Relaxed crystal structures

ZnZrO3 (R-3), relaxed in r2SCAN:
{"group": "R-3", "cell": {"a": 5.365, "c": 14.032}, "sites": [["Zn", "6c", 0, 0, 0.3614], ["Zr", "6c", 0, 0, 0.1432], ["O", "18f", 0.3037, 0.0033, 0.2482]]}

Ca2Zr3O8 (R-3m), relaxed in r2SCAN:
{"group": "R-3m", "cell": {"a": 6.409, "c": 15.783}, "sites": [["Ca", "6c", 0, 0, 0.1454], ["Zr", "9e", 0.5, 0, 0], ["O", "6c", 0, 0, 0.3984], ["O", "18h", 0.8171, 0.1829, 0.0726]]}

Ca2Zr3O8 (P-1), relaxed in r2SCAN:
{"group": "P-1", "cell": {"a": 5.56, "b": 6.419, "c": 6.201, "alpha": 70.75, "beta": 62.23, "gamma": 90.61}, "sites": [["Zr", "1a", 0, 0, 0], ["Zr", "2i", 0.4699, 0.2419, 0.0586], ["Ca", "2i", 0.775, 0.3731, 0.4271], ["O", "2i", 0.2234, 0.9224, 0.2112], ["O", "2i", 0.7249, 0.1695, 0.2099], ["O", "2i", 0.2597, 0.4472, 0.2376], ["O", "2i", 0.6887, 0.7083, 0.2083]]}

Cd2Zr3O8 (C2/m), relaxed in r2SCAN:
{"group": "C2/m", "cell": {"a": 10.632, "b": 6.445, "c": 5.535, "beta": 103.49}, "sites": [["Cd", "4i", 0.7059, 0, 0.5978], ["Zr", "2c", 0, 0, 0.5], ["Zr", "4g", 0, 0.258, 0], ["O", "8j", 0.1136, 0.2232, 0.3683], ["O", "4i", 0.0964, 0, 0.873], ["O", "4i", 0.6016, 0, 0.8965]]}
